Relaxed surfaces of NaSn2O6H3 (Cm)

Miller indices refer to the conventional cell with roughly a = 5.6 Å, b = 9.7 Å, c = 5.0 Å, beta = 111.9°. A slab's termination, or an adsorbate's site, needn't be the most stable one. Unless it was free, the lattice is the bulk crystal's, which may come from another functional.

A (11-1) slab (18 H, 6 Na, 36 O and 12 Sn atoms), relaxed in r2SCAN+rVV10 with the first 28 atoms held:
72
Lattice="6.7876 0 0 0.5005 9.3285 0 0 0 26.8655" pbc="T T F"
H 5.756 1.554 11.32
H 2.613 6.218 11.32
Na 0.709 3.858 11.425
Na 4.353 8.523 11.425
O 1.893 0.361 12.084
O 5.537 5.025 12.084
O 4.776 1.08 12.384
O 1.632 5.744 12.384
H 4.821 4.524 12.639
H 1.677 9.188 12.639
Sn 3.017 2.017 12.787
Sn 6.661 6.681 12.787
O 3.784 3.803 13.399
O 0.64 8.467 13.399
O 1.32 3.016 13.559
O 4.964 7.681 13.559
Sn 5.347 0.196 14.124
H 0.611 2.51 14.117
Sn 2.204 4.86 14.124
H 4.255 7.174 14.117
O 3.492 1.088 14.634
O 0.348 5.752 14.634
O 6.4 1.759 14.9
O 3.256 6.423 14.9
H 2.825 0.75 15.336
H 6.469 5.414 15.336
Na 4.565 3.054 15.44
Na 1.421 7.718 15.44
O 1.597 6.542 7.632
O 4.989 1.733 7.655
H 4.054 1.974 7.7
H 1.087 5.862 8.118
Na 5.847 8.771 8.124
O 0.985 1.981 8.386
O 4.636 6.789 8.425
Sn 6.074 2.875 8.854
Sn 2.793 7.463 8.867
O 6.773 4.702 9.288
O 3.579 9.256 9.293
O 4.336 3.853 9.558
O 1.079 8.555 9.592
Sn 1.549 1.033 10.037
Sn 5.172 5.7 10.023
H 3.611 3.367 10.084
H 0.431 8.041 10.198
O 3.287 6.547 10.644
O 6.447 1.908 10.66
O 2.578 2.575 10.904
O 6.189 7.248 10.916
O 2.574 4.215 16.116
O 6.286 8.86 16.117
O 1.823 0.317 16.392
O 5.452 4.997 16.468
H 5.547 8.389 16.637
H 1.862 3.73 16.672
Sn 6.843 1.241 16.826
Sn 3.641 5.894 16.84
O 0.843 2.999 17.524
O 4.589 7.601 17.505
O 5.154 2.056 17.703
O 2.046 6.909 17.679
Sn 2.943 8.682 18.019
Sn 5.885 3.883 18.064
Na 6.661 7.219 18.5
H 3.311 3.936 18.645
O 3.964 4.651 18.623
O 0.46 0.024 18.659
H 3.96 1.05 18.863
O 3.26 0.552 19.337
H 0.525 0.612 19.422
H 0.81 4.87 19.534
O 6.659 5.081 19.452

A (010) slab (9 H, 3 Na, 18 O and 6 Sn atoms), relaxed in r2SCAN+rVV10:
36
Lattice="5.0362 0 0 -2.17 5.1787 0 0 0 28.2111" pbc="T T F"
H 0.19 4.844 7.131
O 3.754 0.805 7.188
O -0.705 4.427 7.217
Sn -0.984 2.571 7.728
Na 0.029 0.027 9.003
O 0.351 2.353 9.317
H 1.351 2.611 9.318
O 2.8 2.948 9.267
Sn -1.044 2.635 10.898
O 3.755 0.619 11.029
O -0.69 4.714 11.025
H 0.247 5.15 11.025
H 1.325 2.56 12.34
O 2.646 3.206 12.299
O 0.386 2.127 12.355
Sn 0.027 0.041 12.477
H 2.369 0.009 14.106
O 3.866 0.302 14.106
Na 3.928 2.61 14.106
O -0.803 4.97 14.106
Sn 0.027 0.041 15.734
O 0.386 2.127 15.856
H 1.325 2.56 15.871
O 2.646 3.206 15.912
O 3.755 0.619 17.182
O -0.69 4.714 17.186
H 0.247 5.15 17.186
Sn -1.044 2.635 17.313
O 0.351 2.353 18.894
H 1.351 2.611 18.893
O 2.8 2.948 18.944
Na 0.029 0.027 19.208
Sn -0.984 2.571 20.483
O 3.754 0.805 21.023
O -0.705 4.427 20.994
H 0.19 4.844 21.08

A (11-1) slab (9 H, 3 Na, 18 O and 6 Sn atoms), relaxed in r2SCAN+rVV10 with the first 14 atoms held:
36
Lattice="5.6247 0 0 -1.8312 5.6286 0 0 0 26.7607" pbc="T T F"
H 3.76 0.013 11.32
Na 2.821 2.744 11.425
O 0.759 1.771 12.084
O 1.773 4.564 12.384
H 0.774 0.897 12.639
Sn 0.013 3.629 12.787
O -1.039 5.263 13.399
O 3.861 2.781 13.559
H 3.885 1.909 14.117
Sn 2.826 4.544 14.124
O 1.049 3.504 14.634
O 3.95 0.661 14.9
H 0.957 2.761 15.336
Na 0.019 5.492 15.44
O 1.529 4.966 7.731
H 1.188 4.148 8.137
Na 3.632 4.101 8.201
O 4.5 1.973 8.411
Sn 2.864 0.896 8.875
O 1.787 2.572 9.267
O 1.093 0.018 9.455
Sn 0.087 1.715 10.039
H -0.649 4.403 10.298
O 3.909 0.753 10.626
O -0.694 3.52 10.815
O 3.605 4.486 16.008
O 0.81 1.687 16.341
Sn 4.722 0.623 16.819
H 3.752 3.253 16.793
O 3.754 2.389 17.356
O 1.173 5.564 17.687
Sn 1.939 1.601 18.005
O 0.258 0.422 18.591
H 1.426 3.886 18.724
H -1.422 5.145 18.892
O 1.487 3.047 19.223

A (13-1) slab (12 H, 4 Na, 24 O and 8 Sn atoms), relaxed in r2SCAN+rVV10 with the first 24 atoms held:
48
Lattice="5.919 0 0 -0.6986 8.2122 0 0 0 23.822" pbc="T T F"
O 0.291 3.486 10.025
O 2.213 6.494 10.031
O 4.469 0.945 10.291
H 1.126 2.992 10.384
H 2.891 5.875 10.488
Sn 2.472 0.286 10.57
Sn 4.213 3.025 10.573
Na 0.003 5.782 10.556
H 5.305 0.457 10.658
O 2.333 2.295 10.865
O 3.868 4.935 11.181
O -0.106 8.003 11.182
O 4.652 2.948 12.646
O 2.031 8.152 12.64
O 0.291 5.611 12.906
H 2.867 7.658 12.999
H 5.329 2.328 13.103
Na 2.442 2.235 13.172
Sn 4.213 4.952 13.185
Sn 0.034 7.691 13.188
H 1.126 5.122 13.273
O 4.073 6.96 13.48
O 0.388 1.388 13.796
O 2.333 4.457 13.797
O 3.379 7.069 6.98
O 0.406 2.038 7.136
H 4.147 6.488 7.148
H 1.095 1.493 7.588
Na 4.304 1.022 7.769
O 2.111 4.482 7.798
O -0.088 5.777 7.876
Sn 0.173 3.781 8.031
Sn 1.792 6.531 8.032
H 3.008 3.981 8.078
O 2.108 0.239 8.521
O 4.154 3.326 8.503
O 4.465 4.534 15.233
O 0.587 7.58 15.189
H 5.312 3.993 15.566
Sn 0.918 1.312 15.744
O 2.832 2.054 15.815
Sn 2.429 4.03 15.753
O 0.554 3.327 16.005
Na 4.354 6.811 16.074
H 1.653 6.346 16.169
O 2.335 5.8 16.629
H 4.561 1.312 16.742
O 5.317 0.714 16.878

A (100) slab (12 H, 4 Na, 24 O and 8 Sn atoms), relaxed in r2SCAN+rVV10 with the first 24 atoms held:
48
Lattice="5.0362 0 0 0 9.7479 0 0 0 23.6694" pbc="T T F"
O 3.266 3.084 9.999
O 3.266 6.664 9.999
O 3.167 0 10.263
H 4.205 3.079 10.435
H 4.205 6.669 10.435
H 4.169 0 10.483
Sn 1.823 1.623 10.504
Na 1.787 4.874 10.49
Sn 1.823 8.125 10.504
O 0.628 0 10.772
O 0.494 3.052 11.081
O 0.494 6.696 11.081
O 2.181 1.79 12.589
O 2.181 7.958 12.589
O 2.082 4.874 12.852
H 3.12 1.795 13.024
H 3.12 7.953 13.024
Na 0.702 0 13.079
Sn 0.738 3.251 13.094
H 3.084 4.874 13.072
Sn 0.738 6.497 13.094
O 4.579 4.874 13.361
O 4.445 1.822 13.67
O 4.445 7.926 13.67
O 4.191 1.925 7.104
O 4.191 7.823 7.104
H 0.055 1.955 7.522
H 0.055 7.793 7.522
Na 2.947 0 7.694
H 0.316 4.874 7.787
O 1.849 4.874 7.829
O 4.342 4.874 7.825
Sn 3.035 3.244 8.005
Sn 3.035 6.504 8.005
O 1.59 1.896 8.429
O 1.59 7.852 8.429
O 1.218 2.994 15.135
O 1.218 6.754 15.135
O 1.15 0 15.589
Sn 4.824 1.636 15.618
Sn 4.824 8.111 15.618
H 2.163 0 15.759
O 3.689 0 15.975
Na 4.955 4.874 15.971
H 2.814 2.962 16.135
H 2.814 6.786 16.135
O 3.706 2.987 16.552
O 3.706 6.761 16.552

A (001) slab (27 H, 9 Na, 54 O and 18 Sn atoms), relaxed in r2SCAN+rVV10 with the first 45 atoms held:
108
Lattice="9.7311 0 0 -4.8487 8.437 0 0 0 28.7698" pbc="T T F"
H 9.672 0.034 12.055
H 3.22 0.21 12.07
H 1.434 2.728 12.07
H 4.813 2.846 12.055
H -1.64 3.022 12.07
H 6.305 5.54 12.07
H -0.047 5.659 12.055
H 3.231 5.835 12.07
H 1.445 8.353 12.07
O 3.306 0.192 13.542
O 9.404 0.189 13.546
O 1.492 2.663 13.542
O -1.554 3.004 13.542
O 4.544 3.002 13.546
O 6.363 5.475 13.542
O -0.316 5.814 13.546
O 3.317 5.816 13.542
O 1.503 8.288 13.542
Sn -0.128 1.949 14.545
Sn 3.117 1.952 14.545
Na 6.361 1.95 14.505
Sn -1.743 4.765 14.545
Na 1.501 4.763 14.505
Sn 4.743 4.762 14.545
Na -3.359 7.575 14.505
Sn -0.117 7.574 14.545
Sn 3.128 7.577 14.545
O 4.578 0.914 15.681
O 8.148 0.916 15.691
O 1.5 1.2 15.681
O -0.282 3.726 15.681
O 3.288 3.729 15.691
O 6.371 4.013 15.681
O -1.572 6.541 15.691
O 4.589 6.539 15.681
O 1.511 6.825 15.681
H 4.609 0.891 16.715
H 7.988 1.009 16.7
H 1.536 1.185 16.715
H -0.251 3.703 16.715
H 3.128 3.821 16.7
H 6.407 3.997 16.715
H 4.62 6.515 16.715
H -1.732 6.633 16.7
H 1.547 6.81 16.715
H -1.686 4.456 7.927
H -3.549 7.675 7.945
H 4.817 4.736 7.974
Na 8.003 0.953 8.357
O 6.19 2.107 8.849
O 3.251 7.243 8.847
O 0.143 7.645 8.831
O 3.183 1.682 8.888
O 0.138 2.024 8.936
O -1.707 4.535 8.885
O 1.367 4.843 8.897
O 5.05 4.866 8.898
O -3.47 7.608 8.902
Sn 4.813 0.938 9.817
Na 3.169 3.776 9.796
Sn 1.551 6.627 9.82
Sn 1.606 1.063 9.931
Sn 0.041 3.783 9.927
Na -1.628 6.624 9.941
Sn 6.428 3.677 10.015
Sn 4.722 6.655 10.024
O 3.175 0.207 11.033
O 4.931 2.755 11.045
O -1.632 3.165 11.04
O 6.22 5.528 11.007
O 0.093 5.566 11.042
O 3.177 5.807 11.039
O 1.387 8.359 11.027
O 1.481 2.8 11.055
O -4.588 8.336 11.08
O 4.71 0.904 18.143
O 7.759 1.076 18.139
O -2.008 6.774 18.147
O 1.532 6.794 18.146
O 6.472 3.987 18.153
O 4.686 6.458 18.156
O 1.657 1.151 18.253
O -0.236 3.609 18.251
O 2.856 4.02 18.255
Sn 3.174 0.096 19.147
Sn 7.83 2.809 19.143
Sn 6.299 5.742 19.098
Na 9.516 0.084 19.221
Sn 1.427 2.93 19.184
Na 4.702 2.926 19.218
Na -0.209 5.764 19.212
Sn 2.996 5.859 19.151
Sn 6.285 0.113 19.351
O 6.499 1.927 20.336
O 2.898 7.456 20.341
O -0.241 7.826 20.339
O 2.861 1.911 20.378
O -0.17 2.185 20.375
O -2.021 4.703 20.373
O 1.581 4.681 20.377
O 4.7 5.029 20.378
O -3.246 7.482 20.375
H -2.415 4.419 21.206
H 4.646 5.512 21.212
H -2.801 7.286 21.207
H -0.204 1.908 21.294
H 3.134 2.026 21.293
H 1.338 4.861 21.289
